Relaxed structures from a DFT study of the reaction Ge2H6(g) → Ge2H5* + H* (dissociative adsorption) at two bonded surface atoms (bare Si and bare Si) on otherwise H-covered Si(110)

They can include metastable forms and reference structures, such as a clean host or a free molecule. Learned potentials proposed many of the starting structures, and made any amorphous part.

A slab (Ge2H28Si60), relaxed in r2SCAN+rVV10 with the first 24 atoms held:
90
Lattice="11.5311 0 0 0 10.8716 0 0 0 27.5" pbc="T T F"
H 0 0.499 6
H 3.844 0.499 6
H 7.687 0.499 6
H 1.922 3.578 6
H 5.766 3.578 6
H 9.609 3.578 6
H 0 5.934 6
H 3.844 5.934 6
H 7.687 5.934 6
H 1.922 9.014 6
H 5.766 9.014 6
H 9.609 9.014 6
Si 0 1.359 7.217
Si 3.844 1.359 7.217
Si 7.687 1.359 7.217
Si 1.922 2.718 7.217
Si 5.766 2.718 7.217
Si 9.609 2.718 7.217
Si 0 6.795 7.217
Si 3.844 6.795 7.217
Si 7.687 6.795 7.217
Si 1.922 8.154 7.217
Si 5.766 8.154 7.217
Si 9.609 8.154 7.217
Si 0 -0.001 9.13
Si 3.843 0.003 9.134
Si 1.923 4.074 9.131
Si 5.765 4.082 9.128
Si 9.611 4.079 9.129
Si 0.004 5.436 9.132
Si 3.84 5.436 9.129
Si 7.689 5.436 9.131
Si 1.923 9.515 9.129
Si 5.762 9.514 9.13
Si 9.609 9.513 9.129
Si 7.685 10.869 9.127
Si 0.005 1.356 11.05
Si 7.687 1.357 11.046
Si 1.928 2.716 11.049
Si 5.756 2.706 11.038
Si 9.612 2.712 11.042
Si 3.838 6.802 11.042
Si 7.683 6.798 11.047
Si 9.612 8.148 11.044
Si 3.839 1.341 11.07
Si 0.007 6.796 11.052
Si 1.923 8.169 11.056
Si 5.76 8.157 11.052
Si 5.75 4.109 12.948
Si 7.692 10.841 12.947
Si 0.01 0.003 12.974
Si 3.863 0.052 13.043
Si 1.919 4.053 12.981
Si 9.612 4.076 12.956
Si 0.008 5.429 12.966
Si 3.816 5.443 12.959
Si 7.694 5.434 12.966
Si 1.947 9.535 12.977
Si 5.748 9.515 12.973
Si 9.627 9.506 12.962
Si 5.599 2.444 14.593
Si 7.674 1.363 14.842
Si 0.016 1.383 14.877
Si 2.001 2.651 14.863
Si 9.605 2.709 14.861
Si 0.006 6.799 14.874
Si 3.836 6.81 14.871
Si 7.69 6.806 14.869
Si 5.765 8.144 14.884
Si 9.617 8.142 14.874
Si 1.918 8.157 14.881
Si 3.787 1.119 15.168
H 5.658 3.642 15.938
H 7.612 0.514 16.073
H 11.517 0.502 16.087
H 1.95 3.55 16.064
H 9.586 3.586 16.074
H 0.006 5.931 16.092
H 3.825 5.922 16.077
H 7.704 5.926 16.082
H 1.91 9.006 16.11
H 5.777 9.001 16.108
H 9.608 9.016 16.088
H 7.516 3.506 17.547
Ge 6.003 3.675 17.51
H 5.619 5.108 17.867
H 5.323 0.602 18.364
H 3.29 2.088 18.376
Ge 4.771 1.977 18.681
H 5.019 2.309 20.155

A slab (Ge2H28Si60), relaxed in r2SCAN+rVV10 with the first 24 atoms held:
90
Lattice="11.5311 0 0 0 10.8716 0 0 0 27.5" pbc="T T F"
H 0 0.499 6
H 3.844 0.499 6
H 7.687 0.499 6
H 1.922 3.578 6
H 5.766 3.578 6
H 9.609 3.578 6
H 0 5.934 6
H 3.844 5.934 6
H 7.687 5.934 6
H 1.922 9.014 6
H 5.766 9.014 6
H 9.609 9.014 6
Si 0 1.359 7.217
Si 3.844 1.359 7.217
Si 7.687 1.359 7.217
Si 1.922 2.718 7.217
Si 5.766 2.718 7.217
Si 9.609 2.718 7.217
Si 0 6.795 7.217
Si 3.844 6.795 7.217
Si 7.687 6.795 7.217
Si 1.922 8.154 7.217
Si 5.766 8.154 7.217
Si 9.609 8.154 7.217
Si 3.843 0.004 9.137
Si 1.923 4.074 9.128
Si 5.765 4.081 9.131
Si 9.612 4.08 9.13
Si 0.006 5.437 9.131
Si 3.841 5.435 9.128
Si 7.688 5.435 9.131
Si 1.923 9.515 9.131
Si 5.761 9.514 9.129
Si 9.609 9.513 9.129
Si 0 10.87 9.13
Si 7.685 10.868 9.123
Si 0.006 1.356 11.049
Si 7.688 1.359 11.037
Si 1.928 2.716 11.043
Si 5.756 2.705 11.044
Si 9.613 2.713 11.043
Si 3.838 6.801 11.04
Si 7.681 6.798 11.049
Si 9.613 8.145 11.042
Si 3.839 1.341 11.077
Si 0.008 6.796 11.052
Si 1.925 8.171 11.06
Si 5.758 8.158 11.051
Si 7.695 10.837 12.926
Si 0.011 0.003 12.974
Si 1.918 4.053 12.972
Si 5.75 4.104 12.96
Si 9.609 4.075 12.959
Si 0.006 5.427 12.966
Si 3.818 5.44 12.954
Si 7.693 5.434 12.968
Si 1.951 9.536 12.985
Si 5.746 9.521 12.967
Si 9.631 9.504 12.956
Si 3.862 0.063 13.061
Si 5.6 2.434 14.607
Si 7.674 1.344 14.823
Si 0.012 1.384 14.876
Si 1.995 2.656 14.855
Si 9.595 2.703 14.863
Si 0.007 6.796 14.874
Si 3.845 6.809 14.862
Si 7.693 6.815 14.865
Si 9.621 8.146 14.87
Si 1.922 8.15 14.886
Si 5.769 8.151 14.876
Si 3.78 1.125 15.201
H 7.623 0.469 16.035
H 1.917 3.576 16.036
H 5.687 3.637 15.982
H 11.521 0.503 16.086
H 9.554 3.569 16.084
H 0.002 5.929 16.093
H 3.857 5.913 16.063
H 7.7 5.943 16.082
H 1.915 8.995 16.119
H 5.773 9.004 16.103
H 9.615 9.02 16.084
Ge 5.975 3.452 17.552
H 6.329 1.983 17.715
H 7.199 4.33 17.788
H 2.823 3.253 18.326
H 3.74 5.571 18.621
Ge 4.007 4.084 18.78
H 4.338 3.774 20.237

A slab (Ge2H28Si60), relaxed in r2SCAN+rVV10 with the first 24 atoms held:
90
Lattice="11.5311 0 0 0 10.8716 0 0 0 27.5" pbc="T T F"
H 0 0.499 6
H 3.844 0.499 6
H 7.687 0.499 6
H 1.922 3.578 6
H 5.766 3.578 6
H 9.609 3.578 6
H 0 5.934 6
H 3.844 5.934 6
H 7.687 5.934 6
H 1.922 9.014 6
H 5.766 9.014 6
H 9.609 9.014 6
Si 0 1.359 7.217
Si 3.844 1.359 7.217
Si 7.687 1.359 7.217
Si 1.922 2.718 7.217
Si 5.766 2.718 7.217
Si 9.609 2.718 7.217
Si 0 6.795 7.217
Si 3.844 6.795 7.217
Si 7.687 6.795 7.217
Si 1.922 8.154 7.217
Si 5.766 8.154 7.217
Si 9.609 8.154 7.217
Si 0 -0.001 9.129
Si 3.845 0.001 9.13
Si 7.685 0.001 9.129
Si 1.923 4.078 9.128
Si 5.764 4.075 9.139
Si 9.608 4.077 9.129
Si -0.001 5.432 9.127
Si 3.845 5.434 9.129
Si 7.686 5.433 9.128
Si 1.922 9.514 9.13
Si 5.765 9.513 9.13
Si 9.608 9.514 9.129
Si 0.002 1.367 11.042
Si 3.846 1.361 11.049
Si 7.684 1.364 11.044
Si 1.925 2.722 11.046
Si 9.608 2.72 11.049
Si 3.843 6.791 11.048
Si 7.686 6.79 11.047
Si 11.529 6.789 11.045
Si 1.918 8.147 11.043
Si 5.765 8.148 11.047
Si 9.609 8.149 11.042
Si 5.764 2.726 11.074
Si 9.616 9.522 12.949
Si 7.687 10.866 12.949
Si 0.001 0.009 12.957
Si 1.921 4.077 12.969
Si 5.762 4.086 13.011
Si 9.607 4.076 12.972
Si 3.839 5.442 12.976
Si 7.689 5.44 12.974
Si 11.529 5.435 12.969
Si 1.913 9.509 12.956
Si 5.766 9.505 12.966
Si 3.838 10.855 12.953
Si 3.839 1.344 14.859
Si 7.68 1.353 14.858
Si 11.527 1.364 14.876
Si 1.922 2.701 14.872
Si 5.756 2.693 14.918
Si 9.599 2.702 14.88
Si 0.001 6.811 14.874
Si 3.84 6.818 14.88
Si 7.714 6.828 14.868
Si 5.773 8.147 14.887
Si 1.918 8.157 14.875
Si 9.625 8.173 14.862
H 3.833 0.48 16.08
H 7.688 0.464 16.06
H 11.53 0.485 16.084
H 1.92 3.574 16.085
H 9.585 3.571 16.098
H 3.818 5.944 16.092
H 11.52 5.943 16.092
H 7.772 5.963 16.081
H 1.91 9.037 16.084
H 5.774 9.03 16.094
H 9.625 9.046 16.076
Ge 5.597 3.612 17.122
H 6.196 5.002 17.308
H 4.114 3.704 17.493
H 6.161 0.662 18.425
H 8.177 2.1 18.441
Ge 6.666 2.083 18.649
H 6.367 2.488 20.089

A slab (Ge2H28Si60), relaxed in r2SCAN+rVV10 with the first 24 atoms held:
90
Lattice="11.5311 0 0 0 10.8716 0 0 0 27.5" pbc="T T F"
H 0 0.499 6
H 3.844 0.499 6
H 7.687 0.499 6
H 1.922 3.578 6
H 5.766 3.578 6
H 9.609 3.578 6
H 0 5.934 6
H 3.844 5.934 6
H 7.687 5.934 6
H 1.922 9.014 6
H 5.766 9.014 6
H 9.609 9.014 6
Si 0 1.359 7.217
Si 3.844 1.359 7.217
Si 7.687 1.359 7.217
Si 1.922 2.718 7.217
Si 5.766 2.718 7.217
Si 9.609 2.718 7.217
Si 0 6.795 7.217
Si 3.844 6.795 7.217
Si 7.687 6.795 7.217
Si 1.922 8.154 7.217
Si 5.766 8.154 7.217
Si 9.609 8.154 7.217
Si 0.001 -0.001 9.129
Si 3.844 0.002 9.139
Si 1.924 4.076 9.129
Si 5.764 4.076 9.13
Si 9.609 4.077 9.129
Si 0.001 5.434 9.128
Si 3.844 5.436 9.131
Si 7.686 5.434 9.13
Si 1.923 9.515 9.128
Si 5.764 9.514 9.129
Si 9.609 9.517 9.127
Si 7.685 10.87 9.128
Si 0.001 1.357 11.049
Si 7.684 1.356 11.047
Si 1.925 2.713 11.044
Si 5.763 2.716 11.05
Si 9.607 2.71 11.042
Si -0.001 6.799 11.042
Si 3.843 6.8 11.047
Si 7.69 6.801 11.043
Si 1.922 8.158 11.047
Si 5.765 8.157 11.048
Si 9.611 8.159 11.045
Si 3.844 1.351 11.073
Si 11.524 5.427 12.949
Si 0.001 0.002 12.972
Si 7.688 0 12.969
Si 1.922 4.083 12.95
Si 5.769 4.093 12.955
Si 9.607 4.068 12.957
Si 3.842 5.445 12.967
Si 7.695 5.438 12.957
Si 1.919 9.508 12.974
Si 5.769 9.507 12.976
Si 9.61 9.513 12.969
Si 3.846 10.862 13.01
Si 0.008 1.375 14.879
Si 3.851 1.381 14.917
Si 7.685 1.376 14.873
Si 1.928 2.723 14.858
Si 5.767 2.731 14.86
Si 9.612 2.712 14.876
Si 3.835 6.804 14.889
Si 7.691 6.791 14.874
Si 11.514 6.776 14.863
Si 1.894 8.122 14.869
Si 5.77 8.131 14.88
Si 9.608 8.138 14.875
H 0.022 0.505 16.096
H 7.689 0.502 16.085
H 1.922 3.611 16.061
H 5.77 3.592 16.083
H 9.609 3.592 16.085
H 3.836 5.92 16.095
H 7.699 5.912 16.084
H 11.515 5.903 16.076
H 1.832 8.99 16.08
H 5.797 9.006 16.092
H 9.618 9.005 16.093
Ge 4.009 0.46 17.12
H 3.448 9.923 17.297
H 5.491 0.408 17.504
H 1.386 1.936 18.403
H 3.396 3.382 18.447
Ge 2.891 1.956 18.642
H 3.163 1.532 20.083

A slab (Ge2H28Si60), relaxed in r2SCAN+rVV10 with the first 24 atoms held:
90
Lattice="11.5311 0 0 0 10.8716 0 0 0 27.5" pbc="T T F"
H 0 0.499 6
H 3.844 0.499 6
H 7.687 0.499 6
H 1.922 3.578 6
H 5.766 3.578 6
H 9.609 3.578 6
H 0 5.934 6
H 3.844 5.934 6
H 7.687 5.934 6
H 1.922 9.014 6
H 5.766 9.014 6
H 9.609 9.014 6
Si 0 1.359 7.217
Si 3.844 1.359 7.217
Si 7.687 1.359 7.217
Si 1.922 2.718 7.217
Si 5.766 2.718 7.217
Si 9.609 2.718 7.217
Si 0 6.795 7.217
Si 3.844 6.795 7.217
Si 7.687 6.795 7.217
Si 1.922 8.154 7.217
Si 5.766 8.154 7.217
Si 9.609 8.154 7.217
Si 0.002 0 9.129
Si 3.843 0.002 9.139
Si 1.924 4.075 9.132
Si 5.763 4.077 9.128
Si 9.61 4.078 9.129
Si 0.002 5.434 9.129
Si 3.843 5.436 9.132
Si 7.686 5.434 9.129
Si 1.923 9.515 9.128
Si 5.763 9.514 9.129
Si 9.61 9.516 9.128
Si 7.685 10.869 9.126
Si 0.002 1.357 11.049
Si 7.683 1.357 11.042
Si 5.76 2.716 11.045
Si 9.608 2.709 11.04
Si 0 6.799 11.043
Si 7.69 6.8 11.042
Si 1.923 8.159 11.048
Si 5.765 8.156 11.048
Si 9.611 8.158 11.046
Si 3.843 1.35 11.075
Si 1.926 2.716 11.052
Si 3.843 6.799 11.05
Si 5.765 4.091 12.95
Si 11.522 5.423 12.949
Si 0 0.002 12.971
Si 7.687 0.002 12.962
Si 1.923 4.083 12.965
Si 9.607 4.063 12.955
Si 7.694 5.431 12.951
Si 3.842 5.451 12.977
Si 1.918 9.51 12.975
Si 5.77 9.508 12.973
Si 9.609 9.513 12.969
Si 3.847 10.864 13.014
Si 0.012 1.371 14.88
Si 3.863 1.378 14.927
Si 7.688 1.377 14.865
Si 1.936 2.717 14.873
Si 5.772 2.733 14.857
Si 9.617 2.71 14.876
Si 3.837 6.819 14.898
Si 7.691 6.782 14.867
Si 11.509 6.774 14.86
Si 1.884 8.124 14.87
Si 5.782 8.134 14.877
Si 9.602 8.136 14.874
H 0.011 0.495 16.093
H 7.682 0.489 16.067
H 1.928 3.587 16.09
H 5.777 3.618 16.062
H 9.609 3.588 16.086
H 3.84 5.936 16.105
H 7.695 5.904 16.077
H 11.511 5.902 16.075
H 1.795 8.991 16.08
H 5.848 9.011 16.086
H 9.604 8.999 16.095
Ge 3.846 0.361 17.102
H 3.68 9.717 17.068
H 2.609 0.921 17.818
H 6.438 2.134 18.171
H 6.791 10.563 18.363
Ge 5.764 0.809 18.503
H 5.294 0.856 19.955
